Relaxed crystal structures

Rb2MnV2O6Cl2 (Cm), relaxed in r2SCAN+U:
{"group": "Cm", "cell": {"a": 5.439, "b": 17.516, "c": 5.187, "beta": 90.98}, "sites": [["Rb", "4b", 0, 0.1279, 0], ["Mn", "2a", 0.4557, 0, 0.4557], ["V", "4b", 0.5007, 0.2008, 0.5293], ["O", "4b", 0.0042, 0.2985, 0.8416], ["O", "4b", 0.3033, 0.2772, 0.4207], ["O", "4b", 0.4031, 0.1157, 0.4243], ["Cl", "2a", 0.4566, 0, 0.9483], ["Cl", "2a", 0.9249, 0, 0.4759]]}

Sr2MnO3Cl (P4/nmm), relaxed in r2SCAN+U:
{"group": "P4/nmm", "origin": 2, "cell": {"a": 3.874, "c": 14.698}, "sites": [["Sr", "2c", 0.75, 0.75, 0.0914], ["Sr", "2c", 0.75, 0.75, 0.3416], ["Mn", "2c", 0.25, 0.25, 0.2101], ["O", "4f", 0.75, 0.25, 0.2298], ["O", "2c", 0.25, 0.25, 0.0744], ["Cl", "2c", 0.25, 0.25, 0.4234]]}

Cs3MnFe2O6 (I-42d), relaxed in r2SCAN+U:
{"group": "I-42d", "cell": {"a": 6.106, "c": 23.451}, "sites": [["Cs", "4b", 0, 0, 0.5], ["Cs", "8c", 0, 0, 0.1676], ["Mn", "4a", 0, 0, 0], ["Fe", "8c", 0, 0, 0.3314], ["O", "16e", 0.2607, 0.08, 0.0354], ["O", "8d", 0.5697, 0.25, 0.125]]}

BaMnFe3O7 (Cc), relaxed in r2SCAN+U:
{"group": "Cc", "cell": {"a": 5.281, "b": 8.75, "c": 13.841, "beta": 92}, "sites": [["Ba", "4a", 0, 0.3382, 0.25], ["Mn", "4a", 0.0016, 0.3243, -0.0072], ["Fe", "4a", 0.0001, 0.6632, 0.0065], ["Fe", "4a", -0.0085, -0.0067, 0.1148], ["Fe", "4a", 0.0088, -0.0056, 0.8839], ["O", "4a", -0.0026, 0.0051, 0.2491], ["O", "4a", 0.17, 0.8171, 0.0883], ["O", "4a", 0.8463, 0.8141, 0.9143], ["O", "4a", 0.1663, 0.171, 0.0752], ["O", "4a", 0.6433, 0.9831, 0.0788], ["O", "4a", 0.8205, 0.1681, 0.9212], ["O", "4a", 0.3584, 0.9917, 0.9176]]}

BaMnFe3O7 (Cc), relaxed in HSE06:
{"group": "Cc", "cell": {"a": 5.279, "b": 8.712, "c": 13.801, "beta": 92.18}, "sites": [["Ba", "4a", 0, 0.3387, 0.25], ["Mn", "4a", 0.0024, 0.3234, -0.0078], ["Fe", "4a", 0.0004, 0.6628, 0.0065], ["Fe", "4a", -0.0086, -0.0071, 0.1147], ["Fe", "4a", 0.0099, -0.0063, 0.8834], ["O", "4a", -0.0019, 0.0056, 0.2487], ["O", "4a", 0.1678, 0.8164, 0.0887], ["O", "4a", 0.8494, 0.8134, 0.9136], ["O", "4a", 0.1655, 0.1698, 0.0742], ["O", "4a", 0.6447, 0.9818, 0.078], ["O", "4a", 0.8227, 0.1671, 0.9209], ["O", "4a", 0.3581, 0.9901, 0.9176]]}

KBaMnFe3O7 (P63), relaxed in r2SCAN+U:
{"group": "P6_3", "cell": {"a": 5.357, "c": 13.51}, "sites": [["K", "2b", "1/3", "2/3", 0.25], ["Ba", "2b", "2/3", "1/3", 0.2535], ["Mn", "2b", "1/3", "2/3", 0.0067], ["Fe", "2b", "2/3", "1/3", -0.0016], ["Fe", "2a", 0, 0, 0.114], ["Fe", "2a", 0, 0, 0.8904], ["O", "2a", 0, 0, 0.2522], ["O", "6c", 0.3582, 0.335, 0.0901], ["O", "6c", 0.3541, 0.0134, 0.9141]]}

SrMnFe3O7 (Cc), relaxed in r2SCAN+U:
{"group": "Cc", "cell": {"a": 5.274, "b": 8.721, "c": 13.498, "beta": 92.3}, "sites": [["Sr", "4a", 0, 0.3302, 0.25], ["Mn", "4a", 0.0069, 0.3214, -0.009], ["Fe", "4a", 0.007, 0.6593, 0.0074], ["Fe", "4a", -0.0029, -0.0111, 0.1142], ["Fe", "4a", 0.0153, -0.0076, 0.8842], ["O", "4a", 0.0069, 0.0157, 0.2485], ["O", "4a", 0.1806, 0.811, 0.0935], ["O", "4a", 0.853, 0.8099, 0.9121], ["O", "4a", 0.1713, 0.1671, 0.074], ["O", "4a", 0.6452, 0.977, 0.0824], ["O", "4a", 0.8205, 0.1668, 0.9167], ["O", "4a", 0.3684, 0.9903, 0.9143]]}

BaMnFe3O7 (P21), relaxed in r2SCAN+U:
{"group": "P2_1", "cell": {"a": 5.283, "b": 13.829, "c": 5.119, "beta": 121.28}, "sites": [["Ba", "2a", 0.3156, 0.25, 0.6756], ["Mn", "2a", 0.3267, 0.993, 0.6478], ["Fe", "2a", 0.6627, 0.0065, 0.3256], ["Fe", "2a", 0.9742, 0.115, -0.0148], ["Fe", "2a", 0.0147, 0.884, -0.0113], ["O", "2a", 0.9789, 0.2492, 0.0093], ["O", "2a", 0.9789, 0.0885, 0.6333], ["O", "2a", 0.6686, 0.9142, 0.6274], ["O", "2a", 0.3304, 0.0752, 0.3412], ["O", "2a", 0.6193, 0.0791, 0.9652], ["O", "2a", -0.0043, 0.9212, 0.3352], ["O", "2a", 0.3575, 0.9181, 0.9823]]}

BaMnFe3O7 (P21/c), relaxed in r2SCAN+U:
{"group": "P2_1/c", "cell": {"a": 5.289, "b": 8.792, "c": 13.79, "beta": 91.83}, "sites": [["Ba", "4e", 0.7467, 0.0862, 0.2491], ["Mn", "4e", 0.7496, 0.0819, 0.9934], ["Fe", "4e", 0.7483, 0.4167, 0.0077], ["Fe", "4e", 0.7433, 0.7498, 0.1151], ["Fe", "4e", 0.7594, 0.7507, 0.8849], ["O", "4e", 0.7566, 0.7549, 0.25], ["O", "4e", 0.899, 0.9306, 0.0807], ["O", "4e", 0.4155, 0.0726, 0.0859], ["O", "4e", 0.8925, 0.2406, 0.0805], ["O", "4e", 0.3949, 0.7501, 0.0815], ["O", "4e", 0.9403, 0.5781, 0.0813], ["O", "4e", 0.4269, 0.4257, 0.0816]]}

BaMnFe3O7 (P3), relaxed in r2SCAN+U:
{"group": "P3", "cell": {"a": 5.146, "c": 13.906}, "sites": [["Ba", "1c", "2/3", "1/3", 0.256], ["Ba", "1b", "1/3", "2/3", 0.7501], ["Mn", "1b", "1/3", "2/3", 0.0079], ["Mn", "1a", 0, 0, 0.1157], ["Fe", "1c", "2/3", "1/3", 0.9975], ["Fe", "1a", 0, 0, 0.8882], ["Fe", "1a", 0, 0, 0.3881], ["Fe", "1a", 0, 0, 0.62], ["Fe", "1b", "1/3", "2/3", 0.4959], ["Fe", "1c", "2/3", "1/3", 0.513], ["O", "1a", 0, 0, 0.256], ["O", "1a", 0, 0, 0.7551], ["O", "3d", 0.3753, 0.384, 0.0799], ["O", "3d", 0.3419, 0.978, 0.9231], ["O", "3d", 0.3572, 0.3472, 0.4241], ["O", "3d", 0.347, -0.0093, 0.5878]]}
